Relaxed structures: Cmcm Zr3AlN(010) on 4H SiC(10-10)

3 cells of Zr3AlN(010) on 3 of SiC(10-10), with [001] along [1-210]; the film is strained by +2.7% and −0.2% in the plane and −0.7% along its normal. The learned potential PET-MAD placed the film on the substrate, for up to three pairs of terminations. DFT then relaxed up to 6 Å on each side of the interface, with the rest of the substrate held and the rest of the film rigid, and the same atoms of each slab alone.

The interface (12 Al, 84 C, 12 N, 84 Si and 36 Zr atoms), relaxed in r2SCAN+rVV10:
228
Lattice="9.2219 0 0 0 10.0628 0 0 0 43.2" pbc="T T F"
C 1.535 0.694 7.077
C 4.609 0.694 7.077
C 7.683 0.694 7.077
Si 1.536 2.399 7.139
Si 4.61 2.399 7.139
Si 7.684 2.399 7.139
C 3.072 3.258 7.696
C 6.146 3.258 7.696
C 9.22 3.258 7.696
Si 3.072 9.985 7.687
Si 6.146 9.985 7.687
Si 9.22 9.985 7.687
C 3.071 8.194 7.923
C 6.146 8.194 7.923
C 9.22 8.194 7.923
Si 3.072 5.066 7.992
Si 6.146 5.066 7.992
Si 9.22 5.066 7.992
C 1.536 5.689 8.73
C 4.61 5.689 8.73
C 7.684 5.689 8.73
Si 1.535 7.62 8.658
Si 4.609 7.62 8.658
Si 7.683 7.62 8.658
C 3.073 0.627 9.604
C 6.147 0.627 9.604
C 9.221 0.627 9.604
Si 0 2.467 9.639
Si 3.074 2.467 9.639
Si 6.148 2.467 9.639
Si 1.536 0.002 10.475
Si 4.61 0.002 10.475
Si 7.684 0.002 10.475
C 1.536 3.169 10.463
C 4.61 3.169 10.463
C 7.684 3.169 10.463
Si 1.537 5.047 10.535
Si 4.611 5.047 10.535
Si 7.685 5.047 10.535
C 1.536 8.179 10.511
C 4.61 8.179 10.511
C 7.684 8.179 10.511
C -0.001 5.664 11.38
C 3.073 5.664 11.38
C 6.147 5.664 11.38
Si 0 7.579 11.373
Si 3.074 7.579 11.373
Si 6.148 7.579 11.373
C 1.537 0.625 12.269
C 4.611 0.625 12.269
C 7.685 0.625 12.269
Si 1.537 2.516 12.269
Si 4.611 2.516 12.269
Si 7.685 2.516 12.269
Si 0 0.001 13.156
Si 3.074 0.001 13.156
Si 6.148 0.001 13.156
C 0 3.147 13.156
C 3.074 3.147 13.156
C 6.148 3.147 13.156
Si 0 5.033 13.156
Si 3.074 5.033 13.156
Si 6.148 5.033 13.156
C 0 8.178 13.156
C 3.074 8.178 13.156
C 6.148 8.178 13.156
C 1.537 5.656 14.043
C 4.611 5.656 14.043
C 7.685 5.656 14.043
Si 1.537 7.548 14.043
Si 4.611 7.548 14.043
Si 7.685 7.548 14.043
C 0 0.625 14.931
C 3.074 0.625 14.931
C 6.148 0.625 14.931
Si 0 2.516 14.931
Si 3.074 2.516 14.931
Si 6.148 2.516 14.931
Si 1.537 0.001 15.818
Si 4.611 0.001 15.818
Si 7.685 0.001 15.818
C 1.537 3.147 15.818
C 4.611 3.147 15.818
C 7.685 3.147 15.818
Si 1.537 5.033 15.818
Si 4.611 5.033 15.818
Si 7.685 5.033 15.818
C 1.537 8.178 15.818
C 4.611 8.178 15.818
C 7.685 8.178 15.818
C 0 5.656 16.706
C 3.074 5.656 16.706
C 6.148 5.656 16.706
Si 0 7.548 16.706
Si 3.074 7.548 16.706
Si 6.148 7.548 16.706
C 1.537 0.625 17.593
C 4.611 0.625 17.593
C 7.685 0.625 17.593
Si 1.537 2.516 17.593
Si 4.611 2.516 17.593
Si 7.685 2.516 17.593
Si 0 0.001 18.48
Si 3.074 0.001 18.48
Si 6.148 0.001 18.48
C 0 3.147 18.48
C 3.074 3.147 18.48
C 6.148 3.147 18.48
Si 0 5.033 18.48
Si 3.074 5.033 18.48
Si 6.148 5.033 18.48
C 0 8.178 18.48
C 3.074 8.178 18.48
C 6.148 8.178 18.48
C 1.537 5.656 19.368
C 4.611 5.656 19.368
C 7.685 5.656 19.368
Si 1.537 7.548 19.368
Si 4.611 7.548 19.368
Si 7.685 7.548 19.368
C 3.074 0.627 20.243
C 0.002 0.625 20.257
C 6.146 0.626 20.257
Si 0.003 2.519 20.274
Si 3.074 2.519 20.27
Si 6.145 2.519 20.274
Si 7.685 0.014 21.144
Si 1.546 5.018 21.13
Si 4.603 5.018 21.13
Si 7.685 5.032 21.135
C 1.523 8.189 21.131
C 4.625 8.189 21.131
Si 1.549 0.019 21.151
Si 4.599 0.019 21.15
C 1.541 3.142 21.174
C 4.607 3.142 21.174
C 7.685 3.153 21.165
C 7.685 8.184 21.173
Si 3.074 7.536 21.944
C 0.01 5.671 22.017
C 3.074 5.653 21.997
C 6.139 5.671 22.017
Si 0.009 7.566 22.044
Si 6.139 7.566 22.044
C 1.573 0.636 22.912
C 4.575 0.636 22.912
C 7.685 0.637 22.903
Si 1.566 2.519 23.002
Si 4.583 2.519 23.002
Si 7.685 2.518 22.969
C 3.074 8.179 23.649
Si 6.151 4.931 23.73
Si 9.22 4.931 23.73
Si 0.024 0.141 23.822
Si 6.125 0.141 23.822
Si 3.074 4.975 23.764
Si 3.074 0.011 23.943
C 3.074 3.149 23.911
C 6.15 3.097 23.864
C 9.22 3.097 23.864
C 0.03 8.245 23.873
C 6.119 8.245 23.873
C 7.685 5.663 24.6
Si 1.656 7.508 24.595
Si 4.492 7.508 24.595
Si 7.685 7.505 24.612
C 1.563 5.604 24.662
C 4.585 5.604 24.662
Zr 0.184 2.249 26.052
Zr 5.967 2.249 26.052
Zr 0.234 9.043 26.276
Zr 5.916 9.043 26.276
Zr 0.107 5.685 26.354
Zr 6.043 5.685 26.354
Zr 3.075 4.032 26.678
Zr 3.075 0.589 26.96
Zr 3.075 7.42 27.127
N 0.775 3.98 27.519
N 5.376 3.979 27.52
N 0.752 0.655 27.587
N 5.399 0.655 27.587
N 0.74 7.311 27.754
N 5.411 7.311 27.754
Zr 7.686 0.65 28.251
Zr 7.686 3.898 28.251
Zr 7.686 7.413 28.321
Zr 1.209 2.326 28.975
Zr 4.942 2.326 28.975
Zr 1.224 5.631 29.102
Zr 4.928 5.631 29.102
Zr 1.18 9.042 29.097
Zr 4.971 9.042 29.097
Al 3.076 0.685 30.517
Al 7.687 2.298 30.539
Al 7.687 5.643 30.52
Al 3.076 7.327 30.536
Al 3.076 3.944 30.557
Al 7.687 9.048 30.565
Zr 0.428 0.628 31.889
Zr 5.723 0.628 31.889
Zr 0.428 3.982 31.889
Zr 5.723 3.982 31.889
Zr 0.428 7.337 31.889
Zr 5.723 7.337 31.889
Zr 3.079 2.304 32.876
Zr 3.079 5.659 32.876
Zr 3.079 9.013 32.876
N 0.775 2.304 33.348
N 5.379 2.305 33.348
N 0.775 5.658 33.348
N 5.379 5.659 33.348
N 0.775 9.012 33.348
N 5.379 9.014 33.348
Zr 7.686 2.304 33.757
Zr 7.686 5.659 33.757
Zr 7.686 9.013 33.757
Zr 1.123 0.626 34.813
Zr 5.034 0.627 34.816
Zr 1.123 3.98 34.813
Zr 5.034 3.981 34.816
Zr 1.123 7.334 34.813
Zr 5.034 7.336 34.816
Al 7.689 0.63 36.033
Al 7.689 3.984 36.033
Al 7.689 7.338 36.033
Al 3.074 2.302 36.115
Al 3.074 5.656 36.115
Al 3.074 9.011 36.115

The strained slab of Cmcm Zr3AlN(010) alone (12 Al, 12 N and 36 Zr atoms), relaxed in r2SCAN+rVV10:
60
Lattice="9.2219 0 0 0 10.0628 0 0 0 23.04" pbc="T T F"
Zr 0.247 2.342 6.622
Zr 5.919 2.342 6.622
Zr 0.247 5.696 6.622
Zr 5.919 5.696 6.622
Zr 0.247 9.05 6.622
Zr 5.919 9.05 6.622
Zr 3.083 0.664 7.492
Zr 3.083 4.019 7.492
Zr 3.083 7.373 7.491
N 0.738 0.665 7.923
N 5.427 0.665 7.923
N 0.738 4.019 7.923
N 5.427 4.019 7.923
N 0.738 7.373 7.923
N 5.427 7.373 7.923
Zr 7.694 0.665 8.545
Zr 7.694 4.019 8.545
Zr 7.694 7.373 8.545
Zr 1.166 2.342 9.414
Zr 5 2.342 9.414
Zr 1.166 5.696 9.414
Zr 5 5.696 9.414
Zr 1.166 9.05 9.414
Zr 5 9.05 9.414
Al 3.083 0.665 10.824
Al 3.083 4.019 10.824
Al 3.083 7.373 10.824
Al 7.694 2.342 10.861
Al 7.694 5.696 10.861
Al 7.694 9.051 10.861
Zr 0.435 0.665 12.211
Zr 5.73 0.665 12.211
Zr 0.435 4.019 12.211
Zr 5.73 4.019 12.211
Zr 0.435 7.374 12.211
Zr 5.73 7.374 12.211
Zr 3.086 2.342 13.198
Zr 3.086 5.696 13.198
Zr 3.086 9.05 13.198
N 0.782 2.341 13.67
N 5.386 2.342 13.67
N 0.782 5.695 13.67
N 5.386 5.697 13.67
N 0.782 9.049 13.67
N 5.386 9.051 13.67
Zr 7.693 2.341 14.079
Zr 7.693 5.696 14.079
Zr 7.693 9.05 14.079
Zr 1.129 0.663 15.135
Zr 5.041 0.664 15.137
Zr 1.129 4.017 15.135
Zr 5.041 4.019 15.137
Zr 1.129 7.372 15.135
Zr 5.041 7.373 15.137
Al 7.696 0.667 16.355
Al 3.081 2.339 16.437
Al 7.696 4.021 16.355
Al 3.081 5.693 16.437
Al 7.696 7.375 16.355
Al 3.081 9.048 16.437

The interface (12 Al, 84 C, 12 N, 84 Si and 36 Zr atoms), relaxed in r2SCAN+rVV10:
228
Lattice="9.2219 0 0 0 10.0628 0 0 0 43.2" pbc="T T F"
C 1.535 0.694 6.837
C 4.609 0.694 6.837
C 7.683 0.694 6.837
Si 1.536 2.399 6.899
Si 4.61 2.399 6.899
Si 7.684 2.399 6.899
Si 3.072 9.985 7.447
Si 6.146 9.985 7.447
Si 9.22 9.985 7.447
C 3.072 3.258 7.456
C 6.146 3.258 7.456
C 9.22 3.258 7.456
C 3.071 8.194 7.684
C 6.146 8.194 7.684
C 9.22 8.194 7.684
Si 3.072 5.066 7.753
Si 6.146 5.066 7.753
Si 9.22 5.066 7.753
Si 1.535 7.62 8.418
Si 4.609 7.62 8.418
Si 7.683 7.62 8.418
C 1.536 5.689 8.49
C 4.61 5.689 8.49
C 7.684 5.689 8.49
C 3.073 0.627 9.364
C 6.147 0.627 9.364
C 9.221 0.627 9.364
Si 0 2.467 9.399
Si 3.074 2.467 9.399
Si 6.148 2.467 9.399
Si 1.536 0.002 10.235
Si 4.61 0.002 10.235
Si 7.684 0.002 10.235
C 1.536 3.169 10.223
C 4.61 3.169 10.223
C 7.684 3.169 10.223
Si 1.537 5.047 10.295
Si 4.611 5.047 10.295
Si 7.685 5.047 10.295
C 1.536 8.179 10.272
C 4.61 8.179 10.272
C 7.684 8.179 10.272
C -0.001 5.664 11.14
C 3.073 5.664 11.14
C 6.147 5.664 11.14
Si 0 7.579 11.133
Si 3.074 7.579 11.133
Si 6.148 7.579 11.133
C 1.537 0.625 12.029
C 4.611 0.625 12.029
C 7.685 0.625 12.029
Si 1.537 2.516 12.029
Si 4.611 2.516 12.029
Si 7.685 2.516 12.029
Si 0 0.001 12.916
Si 3.074 0.001 12.916
Si 6.148 0.001 12.916
C 0 3.147 12.916
C 3.074 3.147 12.916
C 6.148 3.147 12.916
Si 0 5.033 12.916
Si 3.074 5.033 12.916
Si 6.148 5.033 12.916
C 0 8.178 12.916
C 3.074 8.178 12.916
C 6.148 8.178 12.916
C 1.537 5.656 13.803
C 4.611 5.656 13.803
C 7.685 5.656 13.803
Si 1.537 7.548 13.803
Si 4.611 7.548 13.803
Si 7.685 7.548 13.803
C 0 0.625 14.691
C 3.074 0.625 14.691
C 6.148 0.625 14.691
Si 0 2.516 14.691
Si 3.074 2.516 14.691
Si 6.148 2.516 14.691
Si 1.537 0.001 15.578
Si 4.611 0.001 15.578
Si 7.685 0.001 15.578
C 1.537 3.147 15.578
C 4.611 3.147 15.578
C 7.685 3.147 15.578
Si 1.537 5.033 15.578
Si 4.611 5.033 15.578
Si 7.685 5.033 15.578
C 1.537 8.178 15.578
C 4.611 8.178 15.578
C 7.685 8.178 15.578
C 0 5.656 16.466
C 3.074 5.656 16.466
C 6.148 5.656 16.466
Si 0 7.548 16.466
Si 3.074 7.548 16.466
Si 6.148 7.548 16.466
C 1.537 0.625 17.353
C 4.611 0.625 17.353
C 7.685 0.625 17.353
Si 1.537 2.516 17.353
Si 4.611 2.516 17.353
Si 7.685 2.516 17.353
Si 0 0.001 18.24
Si 3.074 0.001 18.24
Si 6.148 0.001 18.24
C 0 3.147 18.24
C 3.074 3.147 18.24
C 6.148 3.147 18.24
Si 0 5.033 18.24
Si 3.074 5.033 18.24
Si 6.148 5.033 18.24
C 0 8.178 18.24
C 3.074 8.178 18.24
C 6.148 8.178 18.24
C 1.537 5.656 19.128
C 4.611 5.656 19.128
C 7.685 5.656 19.128
Si 1.537 7.548 19.128
Si 4.611 7.548 19.128
Si 7.685 7.548 19.128
C 0.005 0.624 20.031
C 3.074 0.63 20.028
C 6.142 0.624 20.031
Si 0.01 2.517 20.027
Si 3.074 2.52 20.048
Si 6.138 2.517 20.027
Si 1.55 0.014 20.934
Si 4.597 0.013 20.934
Si 7.685 -0.001 20.901
C 1.529 3.138 20.948
C 4.618 3.138 20.948
C 7.685 3.148 20.897
Si 1.557 5.025 20.886
Si 4.59 5.025 20.886
Si 7.685 5.035 20.873
C 1.544 8.193 20.901
C 4.604 8.193 20.901
C 7.685 8.184 20.923
C 0.009 5.669 21.707
C 6.138 5.669 21.706
C 3.074 5.647 21.774
Si 0.025 7.548 21.768
Si 3.074 7.537 21.784
Si 6.123 7.547 21.768
C 1.561 0.64 22.736
C 4.586 0.641 22.736
C 7.684 0.626 22.693
Si 7.685 2.509 22.657
Si 1.551 2.528 22.79
Si 4.596 2.528 22.789
Si 0.059 5.037 23.443
Si 6.088 5.037 23.442
C 3.073 8.197 23.546
Si 0.037 0.018 23.577
Si 6.11 0.017 23.576
C 3.074 3.134 23.638
C 6.19 3.157 23.633
C 9.179 3.157 23.633
Si 3.073 4.967 23.584
C 0.049 8.206 23.577
C 6.098 8.206 23.577
Si 3.074 0.025 23.761
C 7.684 5.656 24.182
C 1.532 5.641 24.311
C 4.615 5.641 24.31
Si 7.684 7.557 24.284
Si 1.617 7.474 24.432
Si 4.53 7.473 24.431
Al 7.683 3.604 25.062
Al 7.683 0.763 25.437
Zr 0.758 2.135 26.11
Zr 5.384 2.134 26.109
Al 7.681 6.023 26.119
Zr 0.111 8.752 26.32
Zr 6.032 8.752 26.319
Zr 1.006 5.576 26.461
Zr 5.135 5.577 26.461
Zr 3.07 0.402 27.208
Zr 3.07 7.377 27.455
Zr 3.07 3.713 27.556
N 0.788 0.469 27.699
N 5.353 0.47 27.697
N 0.831 3.769 27.779
N 5.309 3.769 27.778
N 0.797 7.229 27.944
N 5.344 7.23 27.942
Zr 7.681 3.883 28.063
Zr 7.682 0.487 28.303
Zr 7.682 7.167 28.496
Zr 1.077 2.122 29.203
Zr 5.063 2.122 29.201
Zr 4.998 8.915 29.249
Zr 1.105 5.489 29.349
Zr 5.035 5.489 29.348
Zr 1.142 8.914 29.251
Al 3.071 0.48 30.69
Al 7.682 2.155 30.66
Al 3.071 3.835 30.69
Al 7.682 5.509 30.66
Al 3.071 7.189 30.69
Al 7.682 8.864 30.66
Zr 0.402 0.476 32.08
Zr 5.734 0.478 32.08
Zr 0.402 3.83 32.08
Zr 5.734 3.832 32.08
Zr 0.402 7.185 32.08
Zr 5.734 7.186 32.08
Zr 3.072 2.154 33.038
Zr 3.072 5.508 33.038
Zr 3.072 8.862 33.038
N 0.779 2.154 33.529
N 5.36 2.155 33.527
N 0.779 5.508 33.529
N 5.36 5.51 33.527
N 0.779 8.863 33.529
N 5.36 8.864 33.527
Zr 7.677 2.153 33.94
Zr 7.677 5.507 33.94
Zr 7.677 8.862 33.94
Zr 1.133 0.477 34.973
Zr 5.007 0.479 34.976
Zr 1.133 3.831 34.973
Zr 5.007 3.833 34.976
Zr 1.133 7.185 34.973
Zr 5.007 7.188 34.976
Al 3.065 2.155 36.369
Al 3.065 5.509 36.369
Al 3.065 8.863 36.369

The strained slab of Cmcm Zr3AlN(010) alone (12 Al, 12 N and 36 Zr atoms), relaxed in r2SCAN+rVV10:
60
Lattice="9.2219 0 0 0 10.0628 0 0 0 25.6" pbc="T T F"
Al 7.679 0.514 7.074
Al 7.679 3.868 7.074
Al 7.679 7.222 7.074
Zr 0.34 2.191 8.509
Zr 5.795 2.191 8.508
Zr 0.34 5.545 8.509
Zr 5.795 5.545 8.508
Zr 0.34 8.899 8.509
Zr 5.795 8.899 8.508
Zr 3.067 0.514 9.574
Zr 3.067 3.868 9.574
Zr 3.067 7.222 9.574
N 0.758 0.514 9.912
N 5.376 0.514 9.911
N 0.758 3.868 9.912
N 5.376 3.868 9.911
N 0.758 7.222 9.912
N 5.376 7.222 9.911
Zr 7.678 0.513 10.435
Zr 7.678 3.868 10.435
Zr 7.678 7.222 10.435
Zr 1.144 2.191 11.413
Zr 4.991 2.191 11.412
Zr 1.144 5.545 11.413
Zr 4.991 5.545 11.412
Zr 1.144 8.899 11.413
Zr 4.991 8.9 11.412
Al 3.068 0.515 12.804
Al 7.678 2.19 12.775
Al 3.068 3.87 12.804
Al 7.678 5.544 12.775
Al 3.068 7.224 12.804
Al 7.678 8.899 12.775
Zr 0.399 0.511 14.195
Zr 5.731 0.513 14.194
Zr 0.399 3.865 14.195
Zr 5.731 3.867 14.194
Zr 0.399 7.22 14.195
Zr 5.731 7.221 14.194
Zr 3.069 2.189 15.152
Zr 3.069 5.543 15.152
Zr 3.069 8.897 15.152
N 0.776 2.189 15.643
N 5.357 2.19 15.641
N 0.776 5.543 15.643
N 5.357 5.545 15.641
N 0.776 8.898 15.643
N 5.357 8.899 15.641
Zr 7.673 2.188 16.055
Zr 7.673 5.542 16.055
Zr 7.673 8.897 16.055
Zr 1.13 0.512 17.087
Zr 5.003 0.514 17.09
Zr 1.13 3.866 17.087
Zr 5.003 3.868 17.09
Zr 1.13 7.22 17.087
Zr 5.003 7.223 17.09
Al 3.062 2.19 18.484
Al 3.062 5.544 18.484
Al 3.062 8.898 18.484

The interface (12 Al, 84 C, 12 N, 84 Si and 36 Zr atoms), relaxed in r2SCAN+rVV10:
228
Lattice="9.2219 0 0 0 10.0628 0 0 0 43.2" pbc="T T F"
C 1.535 0.694 7.302
C 4.609 0.694 7.302
C 7.683 0.694 7.302
Si 1.536 2.399 7.363
Si 4.61 2.399 7.363
Si 7.684 2.399 7.363
C 3.072 3.258 7.92
C 6.146 3.258 7.92
C 9.22 3.258 7.92
Si 3.072 9.985 7.911
Si 6.146 9.985 7.911
Si 9.22 9.985 7.911
C 3.071 8.194 8.148
C 6.146 8.194 8.148
C 9.22 8.194 8.148
Si 3.072 5.066 8.217
Si 6.146 5.066 8.217
Si 9.22 5.066 8.217
Si 1.535 7.62 8.882
Si 4.609 7.62 8.882
Si 7.683 7.62 8.882
C 1.536 5.689 8.954
C 4.61 5.689 8.954
C 7.684 5.689 8.954
C 3.073 0.627 9.828
C 6.147 0.627 9.828
C 9.221 0.627 9.828
Si 0 2.467 9.863
Si 3.074 2.467 9.863
Si 6.148 2.467 9.863
Si 1.536 0.002 10.699
Si 4.61 0.002 10.699
Si 7.684 0.002 10.699
C 1.536 3.169 10.687
C 4.61 3.169 10.687
C 7.684 3.169 10.687
C 1.536 8.179 10.736
C 4.61 8.179 10.736
C 7.684 8.179 10.736
Si 1.537 5.047 10.759
Si 4.611 5.047 10.759
Si 7.685 5.047 10.759
C -0.001 5.664 11.604
C 3.073 5.664 11.604
C 6.147 5.664 11.604
Si 0 7.579 11.597
Si 3.074 7.579 11.597
Si 6.148 7.579 11.597
C 1.537 0.625 12.493
C 4.611 0.625 12.493
C 7.685 0.625 12.493
Si 1.537 2.516 12.493
Si 4.611 2.516 12.493
Si 7.685 2.516 12.493
Si 0 0.001 13.38
Si 3.074 0.001 13.38
Si 6.148 0.001 13.38
C 0 3.147 13.38
C 3.074 3.147 13.38
C 6.148 3.147 13.38
Si 0 5.033 13.38
Si 3.074 5.033 13.38
Si 6.148 5.033 13.38
C 0 8.178 13.38
C 3.074 8.178 13.38
C 6.148 8.178 13.38
C 1.537 5.656 14.268
C 4.611 5.656 14.268
C 7.685 5.656 14.268
Si 1.537 7.548 14.268
Si 4.611 7.548 14.268
Si 7.685 7.548 14.268
C 0 0.625 15.155
C 3.074 0.625 15.155
C 6.148 0.625 15.155
Si 0 2.516 15.155
Si 3.074 2.516 15.155
Si 6.148 2.516 15.155
Si 1.537 0.001 16.042
Si 4.611 0.001 16.042
Si 7.685 0.001 16.042
C 1.537 3.147 16.042
C 4.611 3.147 16.042
C 7.685 3.147 16.042
Si 1.537 5.033 16.042
Si 4.611 5.033 16.042
Si 7.685 5.033 16.042
C 1.537 8.178 16.042
C 4.611 8.178 16.042
C 7.685 8.178 16.042
C 0 5.656 16.93
C 3.074 5.656 16.93
C 6.148 5.656 16.93
Si 0 7.548 16.93
Si 3.074 7.548 16.93
Si 6.148 7.548 16.93
C 1.537 0.625 17.817
C 4.611 0.625 17.817
C 7.685 0.625 17.817
Si 1.537 2.516 17.817
Si 4.611 2.516 17.817
Si 7.685 2.516 17.817
Si 0 0.001 18.705
Si 3.074 0.001 18.705
Si 6.148 0.001 18.705
C 0 3.147 18.705
C 3.074 3.147 18.705
C 6.148 3.147 18.705
Si 0 5.033 18.705
Si 3.074 5.033 18.705
Si 6.148 5.033 18.705
C 0 8.178 18.705
C 3.074 8.178 18.705
C 6.148 8.178 18.705
C 1.537 5.656 19.592
C 4.611 5.656 19.592
C 7.685 5.656 19.592
Si 1.537 7.548 19.592
Si 4.611 7.548 19.592
Si 7.685 7.548 19.592
C 0 0.622 20.499
C 3.073 0.621 20.484
C 6.149 0.621 20.484
Si 0 2.514 20.518
Si 3.063 2.513 20.489
Si 6.158 2.513 20.49
Si 1.542 0.011 21.389
Si 7.679 0.01 21.389
C 1.542 3.13 21.423
C 4.611 3.138 21.351
C 7.68 3.13 21.423
Si 1.527 5.013 21.352
Si 4.611 5.019 21.354
Si 7.695 5.013 21.352
C 1.537 8.187 21.365
C 4.611 8.171 21.36
C 7.685 8.187 21.365
Si 4.611 10.054 21.36
C 3.054 5.641 22.201
C 6.168 5.642 22.201
C 0 5.659 22.23
Si 0 7.534 22.226
Si 3.07 7.52 22.216
Si 6.151 7.52 22.216
C 4.611 0.619 23.136
Si 4.611 2.502 23.11
C 1.547 0.633 23.19
C 7.675 0.632 23.19
Si 1.55 2.532 23.275
Si 7.671 2.532 23.275
Si 3.019 5.031 23.974
Si 6.202 5.031 23.974
Si 0 5.079 24.022
C 0 8.151 24.007
C 3.079 8.159 23.991
C 6.143 8.159 23.991
Si 0 10.047 24.049
C 0 3.208 24.092
C 3.134 3.153 24.093
C 6.087 3.153 24.093
Si 3.073 10.034 24.063
Si 6.148 10.034 24.063
C 4.611 5.662 24.652
C 1.544 5.646 24.919
C 7.678 5.646 24.919
Si 1.569 7.488 24.861
Si 4.611 7.545 24.862
Si 7.652 7.488 24.861
Al 4.61 3.419 25.543
Al 4.61 0.548 26.044
Al 9.221 3.447 26.119
Al 9.221 0.726 26.372
Al 4.61 5.739 26.553
Al -0.001 8.146 26.699
Zr 2.405 2.35 27.278
Zr 6.814 2.349 27.277
Zr 1.842 5.736 27.31
Zr 7.378 5.736 27.31
Zr 2.42 9.204 27.282
Zr 6.799 9.203 27.28
Zr 4.61 7.439 28.527
Zr 4.61 4.075 28.563
Zr 4.61 0.779 28.741
N 2.279 4.019 28.819
N 6.941 4.019 28.818
N 2.303 7.424 28.826
N 6.916 7.424 28.824
N 2.288 0.703 28.881
N 6.931 0.703 28.88
Zr 9.221 0.614 29.301
Zr 9.221 4.023 29.263
Zr 9.221 7.42 29.417
Zr 2.559 2.376 30.327
Zr 6.661 2.377 30.326
Zr 2.614 5.721 30.283
Zr 6.606 5.722 30.282
Zr 2.591 9.078 30.334
Zr 6.629 9.078 30.332
Al 4.611 0.691 31.641
Al 4.611 4.045 31.641
Al 4.611 7.399 31.641
Al -0.001 2.365 31.742
Al -0.001 5.719 31.742
Al -0.001 9.074 31.742
Zr 1.915 0.687 33.158
Zr 7.301 0.688 33.155
Zr 1.915 4.041 33.158
Zr 7.301 4.043 33.155
Zr 1.915 7.395 33.158
Zr 7.301 7.397 33.155
Zr 4.612 2.366 33.921
Zr 4.612 5.72 33.921
Zr 4.612 9.074 33.921
N 2.394 2.365 34.632
N 6.823 2.368 34.629
N 2.394 5.719 34.632
N 6.823 5.722 34.629
N 2.394 9.073 34.632
N 6.823 9.077 34.629
Zr 9.214 2.363 35.06
Zr 9.214 5.717 35.06
Zr 9.214 9.072 35.06
Zr 6.298 0.694 35.949
Zr 6.298 4.048 35.949
Zr 6.298 7.402 35.949
Zr 2.916 0.688 35.95
Zr 2.916 4.043 35.95
Zr 2.916 7.397 35.95

The strained slab of Cmcm Zr3AlN(010) alone (12 Al, 12 N and 36 Zr atoms), relaxed in r2SCAN+rVV10:
60
Lattice="9.2219 0 0 0 10.0628 0 0 0 23.04" pbc="T T F"
Al 9.22 0.534 6.552
Al 9.22 3.888 6.552
Al 9.22 7.242 6.552
Al 4.609 2.212 6.733
Al 4.609 5.566 6.733
Al 4.609 8.92 6.733
Zr 1.914 2.211 7.907
Zr 7.304 2.211 7.906
Zr 1.914 5.565 7.907
Zr 7.304 5.566 7.906
Zr 1.914 8.92 7.907
Zr 7.304 8.92 7.906
Zr 4.609 0.534 8.952
Zr 4.609 3.889 8.952
Zr 4.609 7.243 8.952
N 2.292 0.534 9.342
N 6.926 0.534 9.34
N 2.292 3.888 9.342
N 6.926 3.889 9.341
N 2.292 7.243 9.342
N 6.926 7.243 9.34
Zr 9.22 0.534 9.866
Zr 9.22 3.888 9.866
Zr 9.22 7.242 9.866
Zr 2.649 2.212 10.831
Zr 6.569 2.212 10.83
Zr 2.649 5.566 10.831
Zr 6.569 5.566 10.83
Zr 2.649 8.92 10.831
Zr 6.569 8.92 10.829
Al 4.61 0.536 12.13
Al 4.61 3.89 12.13
Al 4.61 7.244 12.13
Al 9.22 2.21 12.231
Al 9.22 5.565 12.231
Al 9.22 8.919 12.231
Zr 1.914 0.532 13.647
Zr 7.3 0.534 13.644
Zr 1.914 3.886 13.647
Zr 7.3 3.888 13.644
Zr 1.914 7.241 13.647
Zr 7.3 7.242 13.644
Zr 4.611 2.211 14.41
Zr 4.611 5.565 14.41
Zr 4.611 8.919 14.41
N 2.393 2.21 15.121
N 6.823 2.213 15.118
N 2.393 5.564 15.121
N 6.823 5.567 15.118
N 2.393 8.918 15.121
N 6.823 8.922 15.118
Zr 9.214 2.208 15.549
Zr 9.214 5.563 15.549
Zr 9.214 8.917 15.549
Zr 2.915 0.533 16.439
Zr 6.298 0.539 16.438
Zr 2.915 3.888 16.439
Zr 6.298 3.893 16.438
Zr 2.915 7.242 16.439
Zr 6.298 7.247 16.438
